Relaxed crystal structures

Y15WAu16 (Fm-3m), relaxed in r2SCAN:
{"group": "Fm-3m", "cell": {"a": 14.259}, "sites": [["Y", "4a", 0, 0, 0], ["Y", "8c", 0.25, 0.25, 0.25], ["Y", "24d", 0, 0.25, 0.25], ["Y", "24e", 0.2597, 0, 0], ["W", "4b", 0.5, 0.5, 0.5], ["Au", "32f", 0.1233, 0.1233, 0.1233], ["Au", "32f", 0.3747, 0.3747, 0.3747]]}

Y15WAu16 (Fm-3m), no spin, relaxed in r2SCAN:
{"group": "Fm-3m", "cell": {"a": 14.249}, "sites": [["Y", "4a", 0, 0, 0], ["Y", "8c", 0.25, 0.25, 0.25], ["Y", "24d", 0, 0.25, 0.25], ["Y", "24e", 0.268, 0, 0], ["W", "4b", 0.5, 0.5, 0.5], ["Au", "32f", 0.1226, 0.1226, 0.1226], ["Au", "32f", 0.371, 0.371, 0.371]]}

Y15CrAu16 (Fm-3m), relaxed in r2SCAN:
{"group": "Fm-3m", "cell": {"a": 14.276}, "sites": [["Y", "4a", 0, 0, 0], ["Y", "8c", 0.25, 0.25, 0.25], ["Y", "24d", 0, 0.25, 0.25], ["Y", "24e", 0.2594, 0, 0], ["Cr", "4b", 0.5, 0.5, 0.5], ["Au", "32f", 0.1228, 0.1228, 0.1228], ["Au", "32f", 0.3721, 0.3721, 0.3721]]}

Y15CrAu16 (Fm-3m), relaxed in PBEsol:
{"group": "Fm-3m", "cell": {"a": 14.127}, "sites": [["Y", "4a", 0, 0, 0], ["Y", "8c", 0.25, 0.25, 0.25], ["Y", "24d", 0, 0.25, 0.25], ["Y", "24e", 0.2586, 0, 0], ["Cr", "4b", 0.5, 0.5, 0.5], ["Au", "32f", 0.123, 0.123, 0.123], ["Au", "32f", 0.3735, 0.3735, 0.3735]]}

Y15Au16Sb (Fm-3m), relaxed in r2SCAN:
{"group": "Fm-3m", "cell": {"a": 14.338}, "sites": [["Y", "4a", 0, 0, 0], ["Y", "8c", 0.25, 0.25, 0.25], ["Y", "24d", 0, 0.25, 0.25], ["Y", "24e", 0.2648, 0, 0], ["Au", "32f", 0.1215, 0.1215, 0.1215], ["Au", "32f", 0.3653, 0.3653, 0.3653], ["Sb", "4b", 0.5, 0.5, 0.5]]}

Y15Au16In (Fm-3m), no spin, relaxed in r2SCAN:
{"group": "Fm-3m", "cell": {"a": 14.308}, "sites": [["Y", "4a", 0, 0, 0], ["Y", "8c", 0.25, 0.25, 0.25], ["Y", "24d", 0, 0.25, 0.25], ["Y", "24e", 0.2582, 0, 0], ["Au", "32f", 0.1226, 0.1226, 0.1226], ["Au", "32f", 0.3704, 0.3704, 0.3704], ["In", "4b", 0.5, 0.5, 0.5]]}

Y15ScAu16 (Fm-3m), relaxed in r2SCAN:
{"group": "Fm-3m", "cell": {"a": 14.299}, "sites": [["Y", "4a", 0, 0, 0], ["Y", "8c", 0.25, 0.25, 0.25], ["Y", "24d", 0, 0.25, 0.25], ["Y", "24e", 0.2512, 0, 0], ["Sc", "4b", 0.5, 0.5, 0.5], ["Au", "32f", 0.1252, 0.1252, 0.1252], ["Au", "32f", 0.379, 0.379, 0.379]]}

Y15ScAu16 (Fm-3m), relaxed in PBEsol:
{"group": "Fm-3m", "cell": {"a": 14.157}, "sites": [["Y", "4a", 0, 0, 0], ["Y", "8c", 0.25, 0.25, 0.25], ["Y", "24d", 0, 0.25, 0.25], ["Y", "24e", 0.2508, 0, 0], ["Sc", "4b", 0.5, 0.5, 0.5], ["Au", "32f", 0.1254, 0.1254, 0.1254], ["Au", "32f", 0.3795, 0.3795, 0.3795]]}

Y15MoAu16 (Fm-3m), relaxed in r2SCAN:
{"group": "Fm-3m", "cell": {"a": 14.278}, "sites": [["Y", "4a", 0, 0, 0], ["Y", "8c", 0.25, 0.25, 0.25], ["Y", "24d", 0, 0.25, 0.25], ["Y", "24e", 0.2594, 0, 0], ["Mo", "4b", 0.5, 0.5, 0.5], ["Au", "32f", 0.1232, 0.1232, 0.1232], ["Au", "32f", 0.3729, 0.3729, 0.3729]]}

LaY15Au16 (Fm-3m), relaxed in r2SCAN:
{"group": "Fm-3m", "cell": {"a": 14.395}, "sites": [["La", "4a", 0, 0, 0], ["Y", "4b", 0.5, 0.5, 0.5], ["Y", "8c", 0.25, 0.25, 0.25], ["Y", "24d", 0, 0.25, 0.25], ["Y", "24e", 0.2513, 0, 0], ["Au", "32f", 0.1287, 0.1287, 0.1287], ["Au", "32f", 0.3755, 0.3755, 0.3755]]}

SrY15Au16 (Fm-3m), relaxed in r2SCAN:
{"group": "Fm-3m", "cell": {"a": 14.391}, "sites": [["Sr", "4a", 0, 0, 0], ["Y", "4b", 0.5, 0.5, 0.5], ["Y", "8c", 0.25, 0.25, 0.25], ["Y", "24d", 0, 0.25, 0.25], ["Y", "24e", 0.2493, 0, 0], ["Au", "32f", 0.1306, 0.1306, 0.1306], ["Au", "32f", 0.3758, 0.3758, 0.3758]]}

Y15PdAu16 (Fm-3m), relaxed in r2SCAN:
{"group": "Fm-3m", "cell": {"a": 14.263}, "sites": [["Y", "4a", 0, 0, 0], ["Y", "8c", 0.25, 0.25, 0.25], ["Y", "24d", 0, 0.25, 0.25], ["Y", "24e", 0.2672, 0, 0], ["Pd", "4b", 0.5, 0.5, 0.5], ["Au", "32f", 0.1216, 0.1216, 0.1216], ["Au", "32f", 0.3687, 0.3687, 0.3687]]}

Y15RuAu16 (Fm-3m), relaxed in r2SCAN:
{"group": "Fm-3m", "cell": {"a": 14.256}, "sites": [["Y", "4a", 0, 0, 0], ["Y", "8c", 0.25, 0.25, 0.25], ["Y", "24d", 0, 0.25, 0.25], ["Y", "24e", 0.2757, 0, 0], ["Ru", "4b", 0.5, 0.5, 0.5], ["Au", "32f", 0.1219, 0.1219, 0.1219], ["Au", "32f", 0.3678, 0.3678, 0.3678]]}
